Relaxed structures: TiAl(101) on HfO2(001) (tetragonal zirconia structure)

The metal film is strained to fit the substrate, and the learned potential PET-MAD placed it. DFT then relaxed the substrate's upper half and the film's two nearest planes, with the rest of the film rigid.

The substrate's slab alone (24 Hf and 48 O atoms), relaxed in r2SCAN+rVV10:
72
Lattice="3.5686 7.1372 0 -7.1372 7.1372 0 0 0 29.4753" pbc="T T F"
O -1.844 3.571 5.5
O 1.724 3.571 5.5
O -5.413 7.14 5.5
O -1.844 7.14 5.5
O 1.724 7.14 5.5
O -1.844 10.708 5.5
Hf -0.062 3.571 6.439
Hf -3.631 7.139 6.439
Hf -0.063 7.139 6.439
Hf 3.506 7.139 6.439
Hf -3.631 10.708 6.439
Hf -0.062 10.708 6.439
O -0.059 1.786 7.373
O -3.628 5.355 7.373
O -0.059 5.355 7.373
O -3.628 8.924 7.373
O -0.059 8.924 7.373
O -3.628 12.492 7.373
O -1.828 3.57 8.092
O 1.741 3.57 8.092
O -5.396 7.139 8.092
O -1.828 7.139 8.092
O 1.741 7.139 8.092
O -1.828 10.707 8.092
Hf -1.78 1.786 9.068
Hf -5.349 5.355 9.068
Hf -1.78 5.355 9.068
Hf 1.788 5.355 9.068
Hf -5.349 8.923 9.068
Hf -1.78 8.923 9.068
O 0 1.784 10.091
O -3.569 5.353 10.091
O 0 5.353 10.091
O -3.569 8.921 10.091
O 0 8.921 10.091
O -3.569 12.49 10.091
O -5.347 10.695 10.566
O -1.767 3.559 10.717
O 1.791 7.108 10.713
O -1.788 7.162 10.697
O -1.745 10.743 10.723
O -5.337 7.169 10.846
Hf -3.603 10.715 11.608
Hf 0.053 3.512 11.671
Hf -3.536 3.696 11.704
Hf -0.034 7.088 11.659
Hf 3.502 7.025 11.753
Hf -3.539 7.288 11.773
O -0.039 5.315 12.546
O -3.363 5.486 12.625
O 0.146 1.696 12.693
O 0.165 8.918 12.662
O -3.055 9.083 12.685
O -3.277 12.383 12.71
O -5.299 10.732 13.059
O 2.107 6.946 13.45
O -1.543 3.516 13.466
O -1.431 7.113 13.465
O -1.19 10.848 13.568
O -4.757 7.381 13.652
Hf -1.317 8.977 14.142
Hf -1.631 1.647 14.281
Hf -5.487 9.133 14.334
Hf -1.097 5.287 14.368
Hf -4.59 5.517 14.45
Hf -4.528 12.145 14.545
O 0.68 5.192 15.213
O 0.22 8.805 15.313
O -4.163 10.239 15.259
O -2.791 12.744 15.347
O -0.013 1.837 15.364
O -2.858 5.473 15.374

The substrate's slab alone (24 Hf and 48 O atoms), relaxed in r2SCAN+rVV10:
72
Lattice="3.5686 7.1372 0 -7.1372 7.1372 0 0 0 29.4753" pbc="T T F"
O -1.844 3.571 5.5
O 1.724 3.571 5.5
O -5.413 7.14 5.5
O -1.844 7.14 5.5
O 1.724 7.14 5.5
O -1.844 10.708 5.5
Hf -0.062 3.571 6.439
Hf -3.631 7.139 6.439
Hf -0.063 7.139 6.439
Hf 3.506 7.139 6.439
Hf -3.631 10.708 6.439
Hf -0.062 10.708 6.439
O -0.059 1.786 7.373
O -3.628 5.355 7.373
O -0.059 5.355 7.373
O -3.628 8.924 7.373
O -0.059 8.924 7.373
O -3.628 12.492 7.373
O -1.828 3.57 8.092
O 1.741 3.57 8.092
O -5.396 7.139 8.092
O -1.828 7.139 8.092
O 1.741 7.139 8.092
O -1.828 10.707 8.092
Hf -1.78 1.786 9.068
Hf -5.349 5.355 9.068
Hf -1.78 5.355 9.068
Hf 1.788 5.355 9.068
Hf -5.349 8.923 9.068
Hf -1.78 8.923 9.068
O 0 1.784 10.091
O -3.569 5.353 10.091
O 0 5.353 10.091
O -3.569 8.921 10.091
O 0 8.921 10.091
O -3.569 12.49 10.091
O -1.785 3.568 10.707
O 1.784 3.568 10.707
O -5.353 7.136 10.707
O -1.785 7.136 10.707
O 1.784 7.136 10.707
O -1.785 10.705 10.707
Hf 0.002 3.564 11.695
Hf -3.566 7.133 11.695
Hf 0.002 7.133 11.695
Hf -3.566 10.701 11.695
Hf 0.002 10.701 11.695
Hf -3.566 14.27 11.695
O -0.025 1.78 12.659
O -3.594 5.348 12.659
O -0.025 5.348 12.659
O -3.594 8.917 12.659
O -0.025 8.917 12.659
O -3.594 12.486 12.659
O -1.824 3.564 13.403
O 1.744 3.564 13.403
O -5.393 7.132 13.403
O -1.824 7.132 13.403
O 1.744 7.132 13.403
O -1.825 10.701 13.403
Hf -1.835 5.348 14.329
Hf 1.733 5.348 14.329
Hf -5.404 8.917 14.329
Hf -1.835 8.917 14.329
Hf 1.733 8.917 14.329
Hf -1.835 12.485 14.329
O -0.048 1.779 15.264
O -3.616 5.348 15.264
O -0.048 5.348 15.264
O -3.616 8.917 15.264
O -0.048 8.917 15.264
O -3.616 12.485 15.264

The strained film alone (24 Al and 24 Ti atoms), relaxed in r2SCAN+rVV10:
48
Lattice="3.5686 7.1372 0 -7.1372 7.1372 0 0 0 29.4753" pbc="T T F"
Al -1.353 2.301 17.24
Al -0.163 4.68 17.24
Al -4.327 7.059 17.24
Al 1.026 7.059 17.24
Al -3.137 9.438 17.24
Al -1.948 11.817 17.24
Ti -2.843 4.701 17.427
Ti -7.006 7.08 17.427
Ti -1.653 7.08 17.427
Ti -5.816 9.459 17.427
Ti -0.464 9.46 17.427
Ti -4.627 11.839 17.427
Al -0.012 1.473 19.709
Ti -1.495 3.843 19.718
Al 1.178 3.852 19.709
Ti -5.658 6.222 19.718
Al -2.986 6.231 19.709
Ti -0.305 6.222 19.718
Al 2.367 6.231 19.709
Ti -4.469 8.601 19.718
Al -1.796 8.61 19.709
Ti 0.884 8.601 19.718
Ti -3.279 10.98 19.718
Al -0.607 10.989 19.709
Al -2.82 3.001 22.056
Ti -0.143 3.001 22.056
Ti -4.306 5.38 22.056
Al -1.63 5.38 22.056
Ti 1.047 5.38 22.056
Al -5.793 7.759 22.056
Ti -3.117 7.759 22.056
Al -0.44 7.759 22.056
Ti 2.236 7.759 22.056
Al -4.604 10.138 22.056
Ti -1.927 10.138 22.056
Al -3.414 12.517 22.056
Al -1.472 2.231 24.364
Ti -2.959 4.61 24.364
Al -0.283 4.61 24.364
Al -4.446 6.989 24.364
Ti -1.769 6.989 24.364
Al 0.907 6.989 24.364
Ti -5.933 9.368 24.364
Al -3.256 9.368 24.364
Ti -0.58 9.368 24.364
Ti -4.743 11.747 24.364
Al -2.067 11.747 24.364
Ti -3.554 14.126 24.364
